Relaxed structures: Fm-3m Yb(110) on F-43m ZnS(110)

1 cell of Yb(110) on 1 of ZnS(110), with [1-10] along [1-10]; the film is strained by +0.4% and +0.4% in the plane and −0.1% along its normal. The learned potential PET-MAD placed the film on the substrate, for up to three pairs of terminations. DFT then relaxed up to 6 Å on each side of the interface, with the rest of the substrate held and the rest of the film rigid, and the same atoms of each slab alone.

The interface (S10Yb7Zn10), relaxed in r2SCAN+rVV10:
27
Lattice="3.7975 0 0 0 5.3705 0 0 0 43.2" pbc="T T F"
S 3.796 4.121 6.506
Zn 1.896 3.067 7.071
Zn 0.002 5.366 8.446
S 1.9 1.343 8.548
S 0.001 4.047 10.405
Zn 1.9 2.696 10.454
Zn 0 0 12.325
S 1.899 1.343 12.325
Zn 1.899 2.685 14.224
S 0 4.028 14.224
Zn 0 0 16.122
S 1.899 1.343 16.122
Zn 1.899 2.685 18.021
S 0 4.028 18.021
S 1.89 1.33 19.909
Zn 3.789 5.363 19.938
Zn 1.883 2.704 21.769
S 3.782 4.034 21.86
S 1.874 1.312 23.661
Zn 3.771 5.116 24.011
Yb 3.774 2.501 25.158
Yb 1.866 5.254 26.628
Yb 3.731 2.548 28.651
Yb 1.818 5.223 30.35
Yb 3.719 2.535 32.363
Yb 1.816 5.215 34.288
Yb 3.712 2.528 36.251

The strained slab of Fm-3m Yb(110) alone (Yb7), relaxed in r2SCAN+rVV10:
7
Lattice="3.7975 0 0 0 5.3705 0 0 0 25.6" pbc="T T F"
Yb 3.573 2.558 7.421
Yb 1.675 5.244 9.23
Yb 3.575 2.559 11.011
Yb 1.678 5.245 12.793
Yb 3.579 2.558 14.806
Yb 1.676 5.238 16.731
Yb 3.572 2.55 18.694
